Relaxed point defects in ScAl3N4 (Amm2)

Each is one defect in a periodic cell, named by the atoms that it adds and removes. Nearby atoms may have rearranged, and its site needn't be the most stable one. Unless it was free, the lattice is the bulk crystal's, which may come from another functional.

Ca in place of one Sc atom (Al27CaN36Sc8, charge +3, atomic moments summing to 1.4 μB), relaxed in r2SCAN:
72
Lattice="9.5208 0 0 3.1736 0 -9.0103 0 9.5795 -4.5052" pbc="T T T"
Al 4.735 7.68 -11.269
Al 7.939 7.999 -11.292
Al 11.043 8.018 -11.275
Al 11.083 4.814 -11.236
N 3.19 8.099 -10.307
N 6.279 8.085 -10.311
N 6.381 4.648 -10.176
N 9.514 4.734 -10.178
N 3.169 4.774 -10.204
N 9.476 8.064 -10.173
Al 3.109 3.291 -9.096
Sc 6.405 6.369 -9.081
Sc 9.496 0.034 -9.023
Al 6.379 3.161 -9.028
Al 9.497 3.215 -9.033
Sc 3.172 6.437 -9.022
Sc 9.549 6.409 -8.979
Al 9.489 9.577 -9.025
Ca 3.238 0.628 -8.399
N 4.733 3.21 -7.942
N 7.929 3.22 -7.863
N 11.089 3.207 -7.877
N 1.592 9.56 -7.9
N 7.877 0.023 -7.756
N 4.817 6.417 -7.839
N 11.133 6.437 -7.704
N 7.957 6.456 -7.721
N 10.886 0.05 -7.625
Al 7.664 8.059 -6.943
Al 7.917 1.612 -6.774
Al 4.78 4.889 -6.776
Al 1.802 8.009 -6.791
Al 4.812 7.983 -6.806
Al 10.932 1.652 -6.693
Al 1.602 4.825 -6.745
Al 7.938 4.836 -6.743
Al 4.77 2.057 -6.511
N 3.167 1.515 -5.803
N 6.309 1.535 -5.737
N 3.21 4.858 -5.722
N 6.347 4.891 -5.705
N 9.528 4.924 -5.69
N 3.329 7.879 -5.706
N 6.363 7.911 -5.693
N 9.423 1.548 -5.616
N 0.625 8.015 -5.096
Al 3.186 0.004 -4.584
Al 6.274 0.011 -4.603
Sc 3.124 3.203 -4.478
Sc 6.366 3.237 -4.46
Sc 9.497 3.224 -4.458
Al 3.25 6.331 -4.529
Al 6.366 6.396 -4.53
Sc 3.17 9.524 -4.506
Al 9.564 6.232 -4.37
N 1.317 8.453 -4.096
N 4.746 0.012 -3.426
N 7.878 0.043 -3.418
N 4.792 6.382 -3.377
N 7.943 6.411 -3.379
N 4.734 3.189 -3.272
N 1.659 6.128 -3.341
N 1.576 3.121 -3.234
N 7.916 3.247 -3.22
Al 4.736 1.611 -2.253
Al 1.542 1.565 -2.226
Al 7.908 1.65 -2.226
Al 1.619 4.642 -2.186
Al 4.778 4.767 -2.25
N 3.148 1.621 -1.155
N 6.31 1.716 -1.196
N 9.484 1.767 -1.24

Ca in place of one Sc atom (Al27CaN36Sc8, charge +2, atomic moments summing to 0.7 μB), loosely relaxed in r2SCAN:
72
Lattice="9.5208 0 0 3.1736 0 -9.0103 0 9.5795 -4.5052" pbc="T T T"
Sc 9.704 9.575 -13.346
N 7.929 9.568 -12.372
Al 4.745 4.796 -11.263
Al 7.93 7.991 -11.319
Al 7.951 4.748 -11.226
Al 11.249 7.941 -11.199
Al 4.616 7.964 -11.212
N 6.296 8.128 -10.318
N 9.566 8.104 -10.308
N 3.17 4.734 -10.219
N 6.33 4.689 -10.197
N 9.546 4.675 -10.181
N 3.176 8.025 -10.015
Sc 6.304 6.416 -9.077
Sc 9.534 6.394 -9.063
Al 9.536 9.565 -9.066
Al 6.334 3.205 -9
Al 9.537 3.184 -8.994
Al 3.168 3.256 -9.018
Sc 6.166 0.01 -8.863
Sc 3.214 6.323 -8.93
N 4.733 3.216 -7.859
N 7.93 3.185 -7.889
N 11.136 3.172 -7.861
N 7.898 6.344 -7.85
N 7.938 9.575 -7.9
N 11.101 6.333 -7.779
N 4.815 6.451 -7.691
N 4.014 0.015 -7.638
N 11.844 0.001 -7.624
Al 7.927 1.571 -6.823
Al 7.926 4.791 -6.776
Al 1.642 7.891 -6.804
Al 7.856 7.884 -6.835
Al 4.615 1.645 -6.703
Al 11.248 1.627 -6.693
Al 1.585 4.782 -6.738
Al 4.775 4.856 -6.725
Al 4.781 8.027 -6.675
N 9.504 7.592 -5.888
N 9.564 1.437 -5.817
N 6.296 1.458 -5.816
N 9.51 4.806 -5.703
N 3.174 4.933 -5.691
N 6.361 4.898 -5.677
N 3.143 7.973 -5.624
N 6.398 7.962 -5.608
N 3.173 1.582 -5.507
Ca 9.496 9.571 -5.191
Al 6.312 0.002 -4.559
Sc 9.524 3.125 -4.553
Sc 6.302 3.168 -4.565
Al 9.511 6.301 -4.52
Al 3.166 6.41 -4.495
Al 6.362 6.383 -4.488
Al 3.185 0.011 -4.42
Sc 3.218 3.298 -4.435
N 1.56 6.415 -3.372
N 4.76 6.364 -3.363
N 7.957 6.398 -3.362
N 1.551 0.003 -3.315
N 4.786 0.009 -3.33
N 1.586 3.25 -3.288
N 7.892 3.222 -3.339
N 4.806 3.149 -3.179
Al 1.643 1.696 -2.3
Al 7.852 1.681 -2.325
Al 7.935 4.769 -2.264
Al 4.775 1.57 -2.168
N 9.505 1.971 -1.377
N 3.137 1.633 -1.114
N 6.394 1.61 -1.102

Ca in place of one Sc atom (Al54CaN72Sc17, charge -1), relaxed in r2SCAN:
144
Lattice="-6.3472 9.5795 -4.5052 -6.3472 -9.5795 -4.5052 -6.3472 6.3864 9.0103" pbc="T T T"
N -10.964 0.001 -7.668
Al -11.081 -1.574 -6.743
Al -11.081 1.576 -6.742
N -9.52 -4.88 -5.693
N -9.492 -1.524 -5.66
N -12.691 1.511 -5.695
N -9.493 1.521 -5.66
N -9.518 4.879 -5.692
Sc -9.519 -3.207 -4.491
Sc -6.35 -3.183 -4.501
Al -12.694 0.001 -4.531
Al -9.511 -0.001 -4.511
Sc -12.69 3.194 -4.508
Sc -9.517 3.206 -4.493
Sc -6.352 3.18 -4.502
Al -9.512 6.389 -4.521
N -7.931 -6.382 -3.373
N -4.76 -6.378 -3.372
N -11.108 0 -3.372
N -7.926 -0.001 -3.363
N -4.757 -0.001 -3.372
N -11.104 6.387 -3.372
N -7.931 6.381 -3.371
N -4.759 6.38 -3.371
N -11.114 -3.194 -3.246
N -7.931 -3.195 -3.241
N -4.762 -3.193 -3.249
N -14.27 3.194 -3.25
N -11.109 3.195 -3.246
N -7.93 3.194 -3.24
N -4.765 3.191 -3.249
N -8.064 9.578 -3.166
Al -14.283 1.617 -2.252
Al -14.285 4.774 -2.251
Al -7.93 -4.776 -2.247
Al -4.758 -4.772 -2.248
Al -11.11 -1.615 -2.248
Al -7.927 -1.617 -2.244
Al -4.75 -1.616 -2.244
Al -11.108 1.616 -2.25
Al -7.927 1.616 -2.245
Al -4.752 1.615 -2.244
Al -11.109 4.775 -2.249
Al -7.931 4.776 -2.248
Al -4.759 4.771 -2.25
Al -11.113 8.002 -2.244
Al -7.954 8.005 -2.238
Al -7.954 11.152 -2.238
N -9.52 -4.695 -1.193
N -6.344 -4.699 -1.184
N -12.696 -1.687 -1.188
N -9.52 -1.688 -1.194
N -6.341 -1.689 -1.186
N -3.166 -1.695 -1.192
N -12.695 1.688 -1.19
N -9.518 1.692 -1.194
N -6.342 1.688 -1.185
N -3.168 1.694 -1.193
N -15.871 4.695 -1.198
N -12.696 4.701 -1.191
N -9.521 4.698 -1.191
N -6.345 4.699 -1.184
N -12.704 8.072 -1.19
N -9.544 8.054 -1.16
N -6.344 8.069 -1.19
N -9.542 11.095 -1.162
Sc -9.51 -6.377 -0.002
Al -9.522 -3.192 -0.018
Al -6.343 -3.193 -0.013
Sc -12.7 0.003 -0.005
Sc -9.511 0.002 -0.016
Sc -6.346 -0.002 -0.002
Sc -3.176 -0.001 0.004
Al -15.876 3.198 -0.022
Al -12.698 3.198 -0.019
Al -9.519 3.194 -0.02
Al -6.342 3.192 -0.013
Al -3.166 3.189 -0.016
Sc -15.857 6.388 0.001
Sc -12.689 6.388 -0.006
Sc -9.521 6.373 0.009
Sc -6.347 6.387 -0.003
Al -12.702 9.574 -0.016
Al -9.531 9.576 -0.012
N -11.104 -3.191 1.123
N -7.933 -3.191 1.128
N -14.285 3.203 1.125
N -11.107 3.203 1.123
N -7.934 3.193 1.131
N -4.758 3.194 1.136
N -14.286 9.569 1.127
N -11.115 9.568 1.133
N -7.934 9.579 1.131
N -14.304 0.028 1.223
N -11.094 0.028 1.22
N -7.935 0 1.249
N -11.096 12.749 1.23
N -4.776 -0.001 1.26
N -14.258 6.386 1.258
N -11.108 6.382 1.255
N -7.929 6.385 1.257
Al -11.116 -1.553 2.242
Al -14.286 1.59 2.246
Al -11.11 1.588 2.243
Al -14.286 11.181 2.248
Al -11.113 11.185 2.246
Al -11.117 14.33 2.245
Al -7.942 -1.577 2.254
Al -7.938 1.574 2.255
Al -4.764 1.575 2.263
Al -14.274 4.811 2.26
Al -11.106 4.809 2.256
Al -7.93 4.807 2.258
Al -4.761 4.807 2.261
Al -14.276 7.96 2.26
Al -11.11 7.959 2.255
Al -7.933 7.965 2.255
N -12.694 -1.388 3.223
N -12.693 14.166 3.228
N -9.528 -1.499 3.307
N -12.696 1.543 3.303
N -9.527 1.504 3.308
N -6.356 1.503 3.318
N -12.685 4.882 3.32
N -9.518 4.881 3.312
N -6.347 4.879 3.32
N -12.688 7.885 3.321
N -9.521 7.888 3.31
N -12.697 11.231 3.308
N -9.525 11.267 3.308
Ca -12.688 -3.189 4.503
Al -12.693 0.011 4.462
Al -9.529 -0.004 4.485
Sc -9.535 3.188 4.491
Sc -6.348 3.188 4.502
Al -12.689 6.384 4.494
Al -9.516 6.385 4.491
Al -6.347 6.387 4.497
Sc -9.539 9.581 4.489
Al -12.693 12.765 4.464
N -7.937 6.387 5.631
N -7.953 3.165 5.731
Al -7.924 4.747 6.752
Al -7.926 8.026 6.751

Sr in place of one Sc atom (Al27N36Sc8Sr, charge +1, atomic moments summing to 1.5 μB), relaxed in r2SCAN:
72
Lattice="9.5208 0 0 3.1736 0 -9.0103 0 9.5795 -4.5052" pbc="T T T"
Sc 9.508 9.578 -13.488
N 7.949 9.573 -12.219
Al 11.088 4.785 -11.255
Al 4.781 8.017 -11.233
Al 7.942 7.996 -11.227
Al 11.094 8.018 -11.235
N 3.175 4.708 -10.219
N 6.342 4.682 -10.204
N 9.515 4.689 -10.196
N 3.179 8.087 -10.193
N 6.365 8.064 -10.158
N 9.519 8.055 -10.15
Sc 6.387 0.001 -8.982
Al 6.345 3.189 -9.018
Al 9.514 3.188 -9.017
Al 3.17 3.286 -8.971
Sc 3.19 6.397 -9.043
Sc 6.329 6.361 -9.028
Sc 9.515 6.363 -9.005
Al 9.52 9.571 -9.009
N 4.756 3.201 -7.869
N 7.929 3.176 -7.868
N 11.109 3.186 -7.87
N 7.909 6.346 -7.777
N 4.75 6.402 -7.761
N 11.134 6.352 -7.787
N 4.89 0.009 -7.669
N 11.02 -0.001 -7.693
Al 1.596 4.797 -6.75
Al 4.758 4.832 -6.752
Al 7.917 4.784 -6.756
Al 1.683 7.925 -6.83
Al 7.834 7.924 -6.825
Al 4.757 7.973 -6.751
Al 4.78 1.579 -6.728
Al 7.94 1.569 -6.723
Al 11.099 1.56 -6.731
N 9.514 7.606 -5.905
N 3.179 1.51 -5.686
N 6.366 1.517 -5.653
N 9.519 1.505 -5.651
N 3.174 4.901 -5.695
N 6.341 4.898 -5.697
N 9.519 4.86 -5.703
N 3.168 7.896 -5.686
N 6.343 7.892 -5.688
Sr 9.554 9.576 -4.698
Al 3.191 0.008 -4.527
Al 6.34 0.001 -4.512
Sc 3.193 3.21 -4.537
Sc 6.325 3.218 -4.519
Sc 9.514 3.184 -4.502
Al 9.514 6.293 -4.467
Al 3.175 6.393 -4.511
Al 6.34 6.392 -4.513
N 4.758 0.005 -3.362
N 1.581 6.398 -3.367
N 4.758 6.39 -3.361
N 7.932 6.395 -3.365
N 1.591 0 -3.348
N 7.933 0 -3.337
N 1.609 3.224 -3.288
N 7.91 3.23 -3.273
N 4.752 3.189 -3.249
Al 1.683 1.654 -2.324
Al 7.835 1.652 -2.317
Al 1.6 4.778 -2.255
Al 4.757 1.616 -2.244
Al 4.755 4.766 -2.248
N 9.517 1.97 -1.395
N 3.167 1.687 -1.179
N 6.344 1.689 -1.18

Sr in place of one Sc atom (Al27N36Sc8Sr, charge +3), loosely relaxed in r2SCAN:
72
Lattice="9.5208 0 0 3.1736 0 -9.0103 0 9.5795 -4.5052" pbc="T T T"
Sc 9.7 9.575 -13.33
N 7.93 9.567 -12.365
Al 7.93 7.991 -11.312
Al 7.952 4.743 -11.222
Al 4.614 7.976 -11.207
Al 11.25 7.952 -11.192
N 6.295 8.13 -10.315
N 9.567 8.106 -10.301
N 3.169 4.685 -10.231
N 6.326 4.681 -10.196
N 9.549 4.672 -10.175
N 3.176 8.016 -10.003
Sc 6.297 6.413 -9.092
Sc 9.533 6.394 -9.068
Al 9.535 9.567 -9.066
Al 6.335 3.204 -8.99
Al 9.535 3.185 -8.983
Al 3.168 3.269 -8.958
Sc 3.222 6.302 -8.945
Sc 6.168 0.011 -8.843
N 7.93 3.186 -7.881
N 7.891 6.332 -7.862
N 7.94 9.576 -7.882
N 4.734 3.221 -7.843
N 11.133 3.173 -7.844
N 11.112 6.325 -7.786
N 4.808 6.459 -7.696
N 4.002 0.015 -7.636
N 11.849 0.001 -7.619
Al 7.804 7.86 -6.863
Al 7.925 1.57 -6.818
Al 7.917 4.789 -6.776
Al 1.703 7.873 -6.83
Al 4.612 1.636 -6.697
Al 11.251 1.617 -6.683
Al 1.589 4.783 -6.727
Al 4.777 4.869 -6.718
Al 4.781 8.033 -6.669
N 9.514 7.516 -5.926
N 9.564 1.436 -5.813
N 6.295 1.457 -5.815
N 9.506 4.826 -5.705
N 3.174 4.946 -5.689
N 6.361 4.91 -5.676
N 3.144 7.975 -5.613
N 6.404 7.961 -5.601
N 3.174 1.58 -5.498
Sr 9.478 9.571 -5.327
Al 6.305 0.005 -4.562
Sc 9.523 3.128 -4.569
Sc 6.292 3.172 -4.58
Al 9.511 6.278 -4.478
Al 3.169 6.413 -4.482
Al 6.361 6.383 -4.476
Al 3.194 0.01 -4.419
Sc 3.23 3.304 -4.445
N 7.889 3.233 -3.359
N 1.558 6.416 -3.358
N 4.762 6.361 -3.353
N 1.55 0.004 -3.297
N 4.789 0.01 -3.322
N 1.587 3.26 -3.307
N 7.958 6.399 -3.347
N 4.81 3.144 -3.177
Al 7.798 1.709 -2.357
Al 1.7 1.721 -2.331
Al 1.585 4.791 -2.257
Al 7.92 4.764 -2.267
Al 4.775 1.567 -2.161
N 9.508 2.056 -1.401
N 3.133 1.632 -1.105
N 6.402 1.612 -1.094

Sr in place of one Sc atom (Al27N36Sc8Sr, atomic moments summing to 0.8 μB), loosely relaxed in r2SCAN:
72
Lattice="9.5208 0 0 3.1736 0 -9.0103 0 9.5795 -4.5052" pbc="T T T"
Sr 3.341 9.547 -13.466
N 7.955 9.575 -12.253
Al 4.806 7.942 -11.186
Al 7.961 7.997 -11.247
Al 11.077 8.002 -11.248
N 3.175 4.736 -10.222
N 6.34 4.69 -10.216
N 9.512 4.699 -10.206
N 3.182 8.092 -10.227
N 6.393 8.067 -10.159
N 9.515 8.05 -10.154
Al 3.161 3.219 -9.062
Al 6.345 3.191 -9.039
Al 9.519 3.187 -9.037
Sc 3.174 6.4 -9.04
Sc 6.337 6.357 -9.018
Sc 9.509 6.361 -8.996
Al 9.518 9.573 -9.009
N 4.758 3.2 -7.887
N 7.928 3.174 -7.887
N 11.107 3.188 -7.89
N 7.898 6.343 -7.781
N 4.748 6.394 -7.77
N 11.132 6.351 -7.793
N 10.981 0.001 -7.668
N 5.079 0.017 -7.495
Al 4.753 4.826 -6.763
Al 7.925 4.785 -6.764
Al 11.106 4.794 -6.768
Al 1.589 7.933 -6.804
Al 7.915 7.931 -6.786
Al 4.758 7.967 -6.771
Al 7.959 1.575 -6.742
Al 11.078 1.581 -6.746
Al 4.804 1.663 -6.682
N 9.508 7.732 -5.837
N 3.181 1.512 -5.718
N 6.392 1.52 -5.654
N 9.514 1.512 -5.655
N 9.518 4.834 -5.71
N 3.171 4.896 -5.705
N 6.338 4.888 -5.705
N 3.159 7.898 -5.708
N 6.338 7.888 -5.711
Al 9.504 6.35 -4.555
Al 3.176 0.01 -4.538
Al 6.365 0.004 -4.496
Sc 3.176 3.209 -4.536
Sc 6.34 3.223 -4.503
Sc 9.509 3.188 -4.487
Al 3.171 6.395 -4.533
Al 6.344 6.396 -4.534
N 1.597 0.002 -3.382
N 4.756 0.007 -3.384
N 7.934 0 -3.357
N 1.583 6.409 -3.387
N 4.756 6.394 -3.38
N 7.929 6.396 -3.385
N 1.614 3.226 -3.29
N 4.745 3.201 -3.262
N 7.903 3.229 -3.266
Al 1.584 1.648 -2.286
Al 4.758 1.625 -2.264
Al 7.931 1.643 -2.261
Al 1.584 4.778 -2.267
Al 4.755 4.774 -2.257
Al 7.924 4.788 -2.256
N 9.519 1.82 -1.302
N 3.161 1.689 -1.2
N 6.339 1.695 -1.203
Sc 3.263 0.004 -0.039
Sc 6.377 0.001 -0.014

Sr in place of one Sc atom (Al27N36Sc8Sr, charge +2, atomic moments summing to 0.8 μB), loosely relaxed in r2SCAN:
72
Lattice="9.5208 0 0 3.1736 0 -9.0103 0 9.5795 -4.5052" pbc="T T T"
Sc 9.691 9.575 -13.329
N 7.921 9.564 -12.368
Al 4.745 4.806 -11.267
Al 7.929 7.985 -11.315
Al 7.956 4.746 -11.223
Al 11.251 7.938 -11.178
Al 4.615 7.967 -11.197
N 6.299 8.126 -10.317
N 9.562 8.098 -10.302
N 6.329 4.684 -10.203
N 9.552 4.67 -10.18
N 3.173 4.754 -10.224
N 3.179 8.019 -9.993
Sc 6.297 6.408 -9.087
Sc 9.537 6.384 -9.061
Al 9.532 9.56 -9.063
Al 6.332 3.203 -9.002
Al 9.543 3.181 -8.992
Al 3.168 3.272 -9.026
Sc 6.163 0.011 -8.857
Sc 3.229 6.321 -8.922
N 4.733 3.223 -7.859
N 7.93 3.177 -7.894
N 11.141 3.165 -7.861
N 7.886 6.315 -7.872
N 7.932 9.573 -7.9
N 11.112 6.308 -7.793
N 4.829 6.459 -7.681
N 4.011 0.021 -7.577
N 11.837 0.004 -7.547
Al 7.842 7.849 -6.859
Al 7.924 1.571 -6.82
Al 7.929 4.779 -6.779
Al 1.652 7.865 -6.823
Al 11.247 1.632 -6.673
Al 4.611 1.654 -6.689
Al 1.587 4.772 -6.738
Al 4.78 4.864 -6.723
Al 4.785 8.035 -6.675
N 9.504 7.511 -5.939
N 9.557 1.43 -5.815
N 6.297 1.461 -5.816
N 9.512 4.78 -5.704
N 3.177 4.946 -5.696
N 6.366 4.904 -5.678
N 3.139 7.978 -5.627
N 6.408 7.966 -5.606
N 3.173 1.602 -5.486
Sr 9.459 9.564 -5.231
Al 6.312 0.002 -4.563
Sc 6.293 3.174 -4.572
Sc 9.524 3.114 -4.545
Al 9.512 6.28 -4.523
Al 3.164 6.417 -4.497
Al 6.37 6.386 -4.486
Al 3.186 0.017 -4.417
Sc 3.23 3.319 -4.432
N 7.876 3.243 -3.357
N 1.561 6.425 -3.374
N 4.762 6.362 -3.365
N 7.96 6.404 -3.36
N 1.549 0.003 -3.314
N 4.789 0.014 -3.329
N 1.598 3.273 -3.302
N 4.812 3.147 -3.17
Al 1.653 1.721 -2.318
Al 7.838 1.71 -2.344
Al 7.938 4.775 -2.265
Al 4.776 1.568 -2.167
N 9.504 2.041 -1.425
N 3.131 1.631 -1.115
N 6.402 1.606 -1.099

Si in place of one N atom (Al27N35Sc9Si, charge -1), loosely relaxed in r2SCAN:
72
Lattice="9.5208 0 0 3.1736 0 -9.0103 0 9.5795 -4.5052" pbc="T T T"
N 4.807 9.553 -12.332
Al 7.971 8.023 -11.359
Al 11.073 7.99 -11.354
Al 4.776 7.995 -11.31
Al 4.76 4.772 -11.225
Al 11.122 4.778 -11.237
Al 7.927 4.896 -11.208
N 3.127 8.041 -10.327
N 6.415 8.057 -10.324
N 3.177 4.71 -10.163
N 9.537 4.789 -10.172
N 9.523 8.111 -10.247
N 6.336 4.795 -10.137
Al 2.981 9.559 -9.196
Al 3.176 3.208 -9.001
Al 6.309 3.285 -8.956
Al 9.562 3.302 -8.981
Sc 3.201 6.427 -8.997
Sc 6.308 6.494 -8.958
Sc 9.53 6.459 -9.004
N 7.965 0.028 -7.863
N 11.041 0 -7.857
N 11.116 3.243 -7.866
N 7.951 3.255 -7.894
N 4.74 3.16 -7.848
N 7.931 6.386 -7.759
N 11.129 6.383 -7.756
N 4.742 6.199 -7.693
Al 7.968 1.612 -6.854
Al 4.774 1.53 -6.802
Al 11.07 1.589 -6.847
Al 4.747 4.676 -6.685
Al 1.612 4.811 -6.727
Al 7.926 4.812 -6.737
Al 1.593 7.949 -6.741
Al 7.943 7.948 -6.743
Al 4.75 7.656 -6.548
N 3.124 1.49 -5.832
N 6.413 1.519 -5.82
N 9.52 1.518 -5.737
N 9.526 4.889 -5.695
N 9.526 7.881 -5.682
N 3.163 4.783 -5.614
N 6.358 4.773 -5.643
N 6.416 7.739 -5.626
N 3.106 7.751 -5.6
Al 6.555 -0.001 -4.691
Al 9.526 0.021 -4.541
Sc 3.197 3.067 -4.461
Sc 6.326 3.082 -4.452
Sc 9.528 3.197 -4.527
Al 6.382 6.283 -4.477
Al 9.524 6.373 -4.509
Sc 9.522 9.577 -4.517
Al 3.142 6.294 -4.446
N 1.515 0.003 -3.376
N 8.017 0.008 -3.375
N 7.945 6.341 -3.371
N 4.779 6.401 -3.386
Si 4.768 0.001 -3.274
N 7.952 3.208 -3.254
N 1.567 6.343 -3.345
N 1.584 3.201 -3.246
N 4.755 3.369 -3.193
Al 1.58 1.634 -2.23
Al 7.952 1.643 -2.238
Al 4.759 1.922 -2.036
N 9.523 1.702 -1.166
N 3.107 1.829 -1.097
N 6.423 1.845 -1.115
Sc 6.314 0.002 -0.178
Sc 3.212 0.001 -0.123

Si in place of one N atom (Al27N35Sc9Si, charge +1), loosely relaxed in r2SCAN:
72
Lattice="9.5208 0 0 3.1736 0 -9.0103 0 9.5795 -4.5052" pbc="T T T"
N 4.832 9.564 -12.376
N 7.934 9.572 -12.311
Al 4.845 8.031 -11.317
Al 7.931 8.012 -11.272
Al 11.015 8.05 -11.314
Al 11.108 4.785 -11.247
N 3.171 8.429 -10.255
N 6.363 4.707 -10.232
N 9.496 4.723 -10.238
N 3.186 4.761 -10.187
N 6.345 8.086 -10.183
N 9.516 8.104 -10.182
Al 6.379 3.224 -9.069
Al 9.498 3.244 -9.066
Sc 3.175 6.51 -9.098
Al 3.17 3.246 -9.015
Sc 6.354 6.369 -9.028
Sc 9.519 6.386 -9.031
Al 3.169 9.541 -8.401
N 11.025 0.002 -7.868
N 4.812 3.233 -7.937
N 7.937 3.2 -7.896
N 11.059 3.256 -7.928
N 4.723 6.359 -7.807
N 7.941 6.381 -7.775
N 11.145 6.386 -7.8
N 1.478 9.524 -7.645
N 4.864 9.509 -7.645
Al 5.043 1.634 -6.927
Al 10.826 1.649 -6.927
Al 7.936 1.567 -6.787
Al 1.595 4.811 -6.763
Al 4.755 4.788 -6.766
Al 7.938 4.807 -6.757
Al 4.803 7.838 -6.684
Al 1.536 7.868 -6.666
Al 7.938 7.937 -6.74
Si 3.174 0.747 -5.934
N 6.434 1.495 -5.691
N 9.438 1.512 -5.687
N 3.174 4.779 -5.687
N 6.347 4.866 -5.699
N 9.527 4.896 -5.694
N 3.175 7.781 -5.694
N 6.376 7.8 -5.674
N 9.49 7.855 -5.64
Sc 3.169 2.954 -4.619
Sc 3.22 9.532 -4.62
Sc 6.296 9.56 -4.634
Al 6.357 0.001 -4.482
Al 9.509 0.014 -4.478
Sc 6.361 3.185 -4.517
Sc 9.525 3.205 -4.519
Al 3.177 6.298 -4.506
Al 6.356 6.349 -4.491
Al 9.505 6.375 -4.481
N 4.759 6.378 -3.371
N 7.932 0.007 -3.328
N 1.622 3.183 -3.288
N 4.728 3.169 -3.312
N 7.949 3.225 -3.253
N 1.58 6.386 -3.347
N 7.936 6.4 -3.325
Al 1.603 4.76 -2.263
Al 4.746 4.76 -2.297
Al 1.559 1.67 -2.193
Al 4.79 1.664 -2.216
Al 7.937 1.656 -2.242
N 3.182 1.707 -1.195
N 6.363 1.745 -1.187
N 9.504 1.752 -1.161
Sc 9.515 0.031 -0.051

Si in place of one N atom (Al27N35Sc9Si, charge +3), loosely relaxed in r2SCAN:
72
Lattice="9.5208 0 0 3.1736 0 -9.0103 0 9.5795 -4.5052" pbc="T T T"
Sc 3.299 9.568 -13.254
N 11.055 9.57 -12.302
Al 4.648 7.665 -11.359
Al 7.992 7.895 -11.301
Al 11.071 7.961 -11.304
N 3.171 8.054 -10.278
N 3.152 4.686 -10.229
N 6.344 4.739 -10.223
N 9.501 4.701 -10.217
N 9.494 8.074 -10.237
N 6.312 8.21 -10.227
Al 6.334 3.235 -9.059
Al 3.178 9.572 -9.074
Sc 9.415 0.004 -8.984
Al 3.148 3.214 -9.049
Al 9.518 3.21 -9.046
Sc 3.154 6.36 -9.02
Sc 6.36 6.42 -9.021
Sc 9.506 6.374 -9.017
Al 9.516 9.574 -9.041
N 7.913 3.222 -7.899
N 11.091 3.194 -7.899
N 4.745 3.398 -7.941
N 1.59 9.561 -7.92
N 11.087 6.376 -7.778
N 4.78 6.453 -7.802
N 7.61 0.007 -7.714
N 7.921 6.438 -7.74
Al 4.648 1.916 -6.864
Si 6.043 0.006 -6.837
Al 11.071 1.6 -6.801
Al 7.991 1.698 -6.797
Al 7.918 4.84 -6.762
Al 11.092 4.798 -6.77
Al 4.755 4.907 -6.76
Al 1.559 7.944 -6.788
Al 4.759 7.978 -6.759
Al 7.965 7.994 -6.679
N 3.175 1.504 -5.786
N 6.311 1.383 -5.725
N 9.493 1.497 -5.734
N 3.169 4.87 -5.722
N 6.335 4.873 -5.692
N 9.498 4.869 -5.723
N 3.167 7.857 -5.746
N 6.334 7.93 -5.663
N 9.568 7.955 -5.601
Al 3.155 6.364 -4.557
Sc 3.151 3.196 -4.524
Sc 6.352 3.176 -4.516
Sc 9.503 3.197 -4.514
Al 9.499 6.348 -4.548
Al 6.346 6.378 -4.532
Al 6.362 0.008 -4.272
N 4.733 0.024 -3.353
N 1.569 6.189 -3.435
N 4.741 6.383 -3.399
N 7.918 6.365 -3.394
N 7.971 0.002 -3.328
N 1.564 3.133 -3.279
N 4.769 3.201 -3.296
N 7.918 3.144 -3.24
Al 1.555 1.591 -2.281
Al 4.755 1.653 -2.254
Al 1.572 4.679 -2.253
Al 4.753 4.768 -2.271
Al 7.914 4.756 -2.266
Al 7.962 1.59 -2.175
N 3.166 1.741 -1.237
N 6.329 1.661 -1.161
N 9.565 1.605 -1.09
Sc 2.964 0.009 -0.247

Si in place of one N atom (Al27N35Sc9Si, atomic moments summing to 0.5 μB), loosely relaxed in r2SCAN:
72
Lattice="9.5208 0 0 3.1736 0 -9.0103 0 9.5795 -4.5052" pbc="T T T"
N 4.799 9.553 -12.328
Al 7.97 8.018 -11.355
Al 11.069 7.984 -11.353
Al 4.771 7.984 -11.324
Al 4.757 4.767 -11.234
Al 11.12 4.777 -11.241
Al 7.931 4.895 -11.216
N 3.135 8.03 -10.325
N 6.397 8.052 -10.317
N 3.176 4.699 -10.173
N 6.338 4.78 -10.15
N 9.535 4.781 -10.175
N 9.521 8.11 -10.238
Al 2.98 9.555 -9.269
Al 3.175 3.201 -9.01
Al 6.309 3.28 -8.961
Al 9.564 3.302 -8.975
Sc 3.197 6.404 -9.008
Sc 9.528 6.448 -9.004
Sc 6.315 6.465 -8.972
N 4.74 3.161 -7.859
N 11.12 3.24 -7.866
N 7.948 3.251 -7.895
N 7.96 0.028 -7.849
N 11.049 0.002 -7.841
N 7.928 6.386 -7.764
N 11.132 6.381 -7.762
N 4.745 6.205 -7.709
Al 7.968 1.619 -6.853
Al 4.771 1.542 -6.817
Al 11.07 1.596 -6.843
Al 4.748 4.679 -6.698
Al 1.61 4.812 -6.73
Al 7.928 4.814 -6.742
Al 1.596 7.934 -6.739
Al 7.938 7.937 -6.742
Al 4.748 7.615 -6.524
N 3.136 1.5 -5.823
N 6.397 1.531 -5.817
N 9.518 1.519 -5.73
N 6.357 4.792 -5.653
N 9.525 4.893 -5.699
N 9.524 7.886 -5.696
N 3.167 4.798 -5.626
N 3.108 7.759 -5.603
N 6.411 7.751 -5.629
Al 6.553 0.005 -4.765
Al 9.523 0.021 -4.55
Sc 3.193 3.098 -4.472
Sc 6.331 3.115 -4.466
Sc 9.526 3.206 -4.527
Al 6.384 6.291 -4.474
Al 9.522 6.375 -4.516
Sc 9.518 9.575 -4.522
Al 3.139 6.297 -4.447
N 1.57 0.002 -3.385
N 7.955 0.01 -3.384
N 1.565 6.342 -3.352
N 7.946 6.345 -3.371
N 4.775 6.405 -3.387
N 1.587 3.2 -3.253
N 7.947 3.209 -3.259
Si 4.765 0.004 -3.206
N 4.758 3.368 -3.207
Al 1.585 1.645 -2.231
Al 7.947 1.657 -2.234
Al 4.769 1.963 -2.013
N 9.524 1.693 -1.18
N 3.114 1.817 -1.107
N 6.423 1.839 -1.111
Sc 6.321 0.004 -0.154
Sc 3.205 0 -0.108
